Relaxed crystal structures

MgRu2Te5 (I4/mcm), relaxed in r2SCAN+rVV10:
{"group": "I4/mcm", "cell": {"a": 7.295, "c": 14.732}, "sites": [["Mg", "4c", 0, 0, 0], ["Ru", "8h", 0.1356, 0.6356, 0], ["Te", "4a", 0, 0, 0.25], ["Te", "16l", 0.1626, 0.6626, 0.3876]]}

MgRu2Te5 (Pmn21), relaxed in r2SCAN+rVV10:
{"group": "Pmn2_1", "cell": {"a": 4.091, "b": 17.945, "c": 5.368}, "sites": [["Ru", "2a", 0, 0.2646, 0], ["Ru", "2a", 0, 0.9107, 0.012], ["Te", "2a", 0, 0.6903, 0.2284], ["Te", "2a", 0, 0.7793, 0.786], ["Te", "2a", 0, 0.4113, 0.1672], ["Te", "2a", 0, 0.1352, 0.7899], ["Te", "2a", 0, 0.0418, 0.233], ["Mg", "2a", 0, 0.5537, -0.0185]]}

MgRu2Te5 (Pnnm), relaxed in r2SCAN+rVV10:
{"group": "Pnnm", "cell": {"a": 27.975, "b": 6.562, "c": 4.097}, "sites": [["Mg", "2a", 0, 0, 0], ["Mg", "2d", 0, 0.5, 0.5], ["Ru", "4g", 0.3886, -0.006, 0], ["Ru", "4g", 0.2025, -0.0072, 0], ["Te", "4g", 0.0603, 0.3375, 0], ["Te", "4g", 0.4346, 0.3536, 0], ["Te", "4g", 0.3482, 0.6288, 0], ["Te", "4g", 0.1616, 0.6291, 0], ["Te", "4g", 0.2444, 0.3597, 0]]}

MgRu2Te5 (Pca21), relaxed in r2SCAN+rVV10:
{"group": "Pca2_1", "cell": {"a": 6.479, "b": 18.123, "c": 6.491}, "sites": [["Ru", "4a", -0.0064, 0.262, 0.0081], ["Ru", "4a", 0.4998, 0.0886, 0], ["Te", "4a", 0.6283, 0.3037, 0.8708], ["Te", "4a", 0.3692, 0.2217, 0.1329], ["Te", "4a", 0.6267, 0.1317, 0.6262], ["Te", "4a", 0.3724, 0.0435, 0.3722], ["Te", "4a", 0.4378, 0.412, 0.4161], ["Mg", "4a", 0.4728, 0.4413, -0.0026]]}

MgRu2Te5 (P21), relaxed in r2SCAN+rVV10:
{"group": "P2_1", "cell": {"a": 6.436, "b": 6.449, "c": 47.107, "beta": 93.97}, "sites": [["Ru", "2a", 0.5173, -0.0001, 0.0341], ["Ru", "2a", 0.0173, 0.4999, 0.0341], ["Ru", "2a", 0.0518, -0.0001, 0.1023], ["Ru", "2a", 0.5518, 0.4999, 0.1023], ["Ru", "2a", 0.5863, -0.0001, 0.1704], ["Ru", "2a", 0.0863, 0.4998, 0.1704], ["Ru", "2a", 0.1214, -0.0002, 0.2387], ["Ru", "2a", 0.6203, 0.5, 0.2387], ["Ru", "2a", 0.6612, -0.0047, 0.3059], ["Ru", "2a", 0.1507, 0.4921, 0.3061], ["Te", "2a", 0.3817, 0.3729, 0.0169], ["Te", "2a", 0.1354, 0.8729, 0.0169], ["Te", "2a", 0.6529, 0.6268, 0.0513], ["Te", "2a", 0.8991, 0.1268, 0.0513], ["Te", "2a", 0.4162, 0.1268, 0.085], ["Te", "2a", 0.1699, 0.6268, 0.085], ["Te", "2a", 0.6875, 0.8728, 0.1195], ["Te", "2a", 0.9336, 0.3728, 0.1195], ["Te", "2a", 0.4507, 0.3729, 0.1532], ["Te", "2a", 0.2045, 0.8729, 0.1532], ["Te", "2a", 0.7218, 0.6267, 0.1877], ["Te", "2a", 0.9684, 0.1267, 0.1877], ["Te", "2a", 0.4846, 0.1281, 0.2213], ["Te", "2a", 0.2394, 0.6277, 0.2213], ["Te", "2a", 0.7561, 0.8744, 0.2555], ["Te", "2a", 0.003, 0.3739, 0.2556], ["Te", "2a", 0.5161, 0.3661, 0.2901], ["Te", "2a", 0.2792, 0.8662, 0.29], ["Te", "2a", 0.7889, 0.6297, 0.3213], ["Te", "2a", 0.0405, 0.126, 0.3221], ["Te", "2a", 0.6355, 0.0713, 0.3657], ["Te", "2a", 0.2554, 0.5818, 0.3636], ["Te", "2a", 0.7404, 0.5687, 0.4308], ["Te", "2a", 0.193, 0.0477, 0.4333], ["Te", "2a", 0.7395, 0.0511, 0.5008], ["Mg", "2a", 0.8451, 0.4546, 0.3752], ["Mg", "2a", 0.4339, 0.3154, 0.4047], ["Mg", "2a", 1.054, 0.9444, 0.3777], ["Mg", "2a", 0.9706, 0.3071, 0.4674], ["Mg", "2a", 0.4865, 0.804, 0.4641]]}

MgRu2Te5 (Pmn21), relaxed in r2SCAN+rVV10:
{"group": "Pmn2_1", "cell": {"a": 4.087, "b": 90.698, "c": 5.306}, "sites": [["Ru", "2a", 0, 0.9824, 0.0122], ["Ru", "2a", 0, 0.0529, 0.0122], ["Ru", "2a", 0, 0.9118, 0.0122], ["Ru", "2a", 0, 0.1235, 0.0122], ["Ru", "2a", 0, 0.8412, 0.0121], ["Ru", "2a", 0, 0.1941, 0.0121], ["Ru", "2a", 0, 0.7706, 0.0121], ["Ru", "2a", 0, 0.2647, 0.012], ["Ru", "2a", 0, 0.7, 0.0129], ["Ru", "2a", 0, 0.3348, -0.0003], ["Te", "2a", 0, 0.0083, 0.2335], ["Te", "2a", 0, 0.027, 0.7909], ["Te", "2a", 0, 0.9377, 0.2335], ["Te", "2a", 0, 0.9564, 0.7909], ["Te", "2a", 0, 0.0789, 0.2335], ["Te", "2a", 0, 0.0976, 0.7909], ["Te", "2a", 0, 0.8671, 0.2335], ["Te", "2a", 0, 0.8858, 0.7909], ["Te", "2a", 0, 0.1494, 0.2335], ["Te", "2a", 0, 0.1682, 0.7908], ["Te", "2a", 0, 0.7965, 0.2334], ["Te", "2a", 0, 0.8153, 0.7908], ["Te", "2a", 0, 0.22, 0.2334], ["Te", "2a", 0, 0.2388, 0.7907], ["Te", "2a", 0, 0.7259, 0.2333], ["Te", "2a", 0, 0.7447, 0.7907], ["Te", "2a", 0, 0.2906, 0.234], ["Te", "2a", 0, 0.3092, 0.791], ["Te", "2a", 0, 0.6564, 0.2266], ["Te", "2a", 0, 0.6739, 0.7854], ["Te", "2a", 0, 0.3652, 0.148], ["Te", "2a", 0, 0.602, 0.1538], ["Te", "2a", 0, 0.4257, 0.1394], ["Te", "2a", 0, 0.5439, 0.1475], ["Te", "2a", 0, 0.485, 0.1444], ["Mg", "2a", 0, 0.63, 0.9733], ["Mg", "2a", 0, 0.3952, 0.9942], ["Mg", "2a", 0, 0.5729, -0.0207], ["Mg", "2a", 0, 0.4553, -0.0098], ["Mg", "2a", 0, 0.5145, -0.0135]]}

MgRu2Te5 (Pmn21), relaxed in r2SCAN+rVV10:
{"group": "Pmn2_1", "cell": {"a": 4.039, "b": 86.004, "c": 5.415}, "sites": [["Ru", "2a", 0, 0.9814, 0.011], ["Ru", "2a", 0, 0.0557, 0.0111], ["Ru", "2a", 0, 0.9072, 0.0111], ["Ru", "2a", 0, 0.13, 0.0111], ["Ru", "2a", 0, 0.8329, 0.0111], ["Ru", "2a", 0, 0.2042, 0.0111], ["Ru", "2a", 0, 0.7586, 0.0112], ["Ru", "2a", 0, 0.2785, 0.0112], ["Ru", "2a", 0, 0.6843, 0.012], ["Ru", "2a", 0, 0.3522, 0.0053], ["Te", "2a", 0, 0.0088, 0.2311], ["Te", "2a", 0, 0.0284, 0.791], ["Te", "2a", 0, 0.9345, 0.2311], ["Te", "2a", 0, 0.9541, 0.791], ["Te", "2a", 0, 0.083, 0.2311], ["Te", "2a", 0, 0.1026, 0.791], ["Te", "2a", 0, 0.8602, 0.2312], ["Te", "2a", 0, 0.8798, 0.7911], ["Te", "2a", 0, 0.1573, 0.2312], ["Te", "2a", 0, 0.1769, 0.7911], ["Te", "2a", 0, 0.786, 0.2312], ["Te", "2a", 0, 0.8056, 0.7911], ["Te", "2a", 0, 0.2315, 0.2312], ["Te", "2a", 0, 0.2512, 0.791], ["Te", "2a", 0, 0.7117, 0.231], ["Te", "2a", 0, 0.7313, 0.791], ["Te", "2a", 0, 0.3058, 0.2317], ["Te", "2a", 0, 0.3253, 0.7914], ["Te", "2a", 0, 0.6379, 0.225], ["Te", "2a", 0, 0.6569, 0.7876], ["Te", "2a", 0, 0.3819, 0.2009], ["Te", "2a", 0, 0.5877, 0.1793], ["Te", "2a", 0, 0.4336, 0.1799], ["Te", "2a", 0, 0.5365, 0.1799], ["Te", "2a", 0, 0.4852, 0.1798], ["Mg", "2a", 0, 0.3888, 0.6997], ["Mg", "2a", 0, 0.5946, 0.6786], ["Mg", "2a", 0, 0.4396, 0.6799], ["Mg", "2a", 0, 0.5423, 0.6799], ["Mg", "2a", 0, 0.4907, 0.6798]]}

MgRu2Te5 (Cmc21), relaxed in r2SCAN+rVV10:
{"group": "Cmc2_1", "cell": {"a": 4.028, "b": 144.185, "c": 6.487}, "sites": [["Ru", "4a", 0, 0.0762, 0], ["Ru", "4a", 0, 0.5941, 0.4927], ["Ru", "4a", 0, 0.1125, -0.0071], ["Ru", "4a", 0, 0.6308, 0.4924], ["Ru", "4a", 0, 0.1491, -0.0075], ["Ru", "4a", 0, 0.6675, 0.4925], ["Ru", "4a", 0, 0.1858, -0.0075], ["Ru", "4a", 0, 0.7041, 0.4926], ["Ru", "4a", 0, 0.2225, -0.0074], ["Ru", "4a", 0, 0.7408, 0.4926], ["Te", "4a", 0, 0.0684, 0.364], ["Te", "4a", 0, 0.0838, 0.6349], ["Te", "4a", 0, 0.5859, 0.1263], ["Te", "4a", 0, 0.6021, 0.8593], ["Te", "4a", 0, 0.1044, 0.3585], ["Te", "4a", 0, 0.1205, 0.6262], ["Te", "4a", 0, 0.6227, 0.1263], ["Te", "4a", 0, 0.6388, 0.8587], ["Te", "4a", 0, 0.1411, 0.3587], ["Te", "4a", 0, 0.1572, 0.6262], ["Te", "4a", 0, 0.6594, 0.1262], ["Te", "4a", 0, 0.6755, 0.8588], ["Te", "4a", 0, 0.1778, 0.3588], ["Te", "4a", 0, 0.1938, 0.6263], ["Te", "4a", 0, 0.6961, 0.1263], ["Te", "4a", 0, 0.7122, 0.8588], ["Te", "4a", 0, 0.2144, 0.3588], ["Te", "4a", 0, 0.2305, 0.6263], ["Te", "4a", 0, 0.7328, 0.1263], ["Te", "4a", 0, 0.7489, 0.8589], ["Te", "4a", 0, 0.5623, 0.8721], ["Te", "4a", 0, 0.5432, 0.3707], ["Te", "4a", 0, 0.035, 0.8676], ["Te", "4a", 0, 0.0172, 0.3676], ["Te", "4a", 0, 0.5089, 0.8674], ["Mg", "4a", 0, 0.0518, 0.1105], ["Mg", "4a", 0, 0.0523, 0.6151], ["Mg", "4a", 0, 0.5261, 0.1194], ["Mg", "4a", 0, 0.5261, 0.6162], ["Mg", "4a", 0, 0, 0.1175]]}

MgRu2Te5 (Imm2), relaxed in r2SCAN+rVV10:
{"group": "Imm2", "cell": {"a": 4.109, "b": 17.005, "c": 5.464}, "sites": [["Mg", "2a", 0, 0, 0.68], ["Te", "2a", 0, 0, 0.1812], ["Ru", "4d", 0, 0.1582, -0.0398], ["Te", "4d", 0, 0.3859, 0.183], ["Te", "4d", 0, 0.2955, 0.7398]]}

MgRu2Te5 (P21/c), relaxed in r2SCAN+rVV10:
{"group": "P2_1/c", "cell": {"a": 36.421, "b": 6.449, "c": 6.668, "beta": 90.83}, "sites": [["Mg", "4e", 0.0423, 0.0513, 0.1707], ["Mg", "4e", 0.1085, 0.5385, 0.195], ["Ru", "4e", 0.1929, 0.0076, 0.2048], ["Ru", "4e", 0.2801, 0.0004, 0.5707], ["Ru", "4e", 0.3681, 0.5001, 0.4424], ["Ru", "4e", 0.456, 0.0001, 0.3142], ["Te", "4e", 0.0345, 0.0221, 0.7511], ["Te", "4e", 0.1166, 0.5459, 0.7805], ["Te", "4e", 0.1751, 0.1273, 0.8426], ["Te", "4e", 0.2114, 0.6368, 0.0657], ["Te", "4e", 0.2608, 0.1322, 0.2095], ["Te", "4e", 0.2994, 0.6336, 0.4331], ["Te", "4e", 0.3488, 0.1336, 0.5802], ["Te", "4e", 0.3873, 0.6333, 0.8045], ["Te", "4e", 0.4368, 0.1333, 0.952], ["Te", "4e", 0.4753, 0.6334, 0.1763]]}
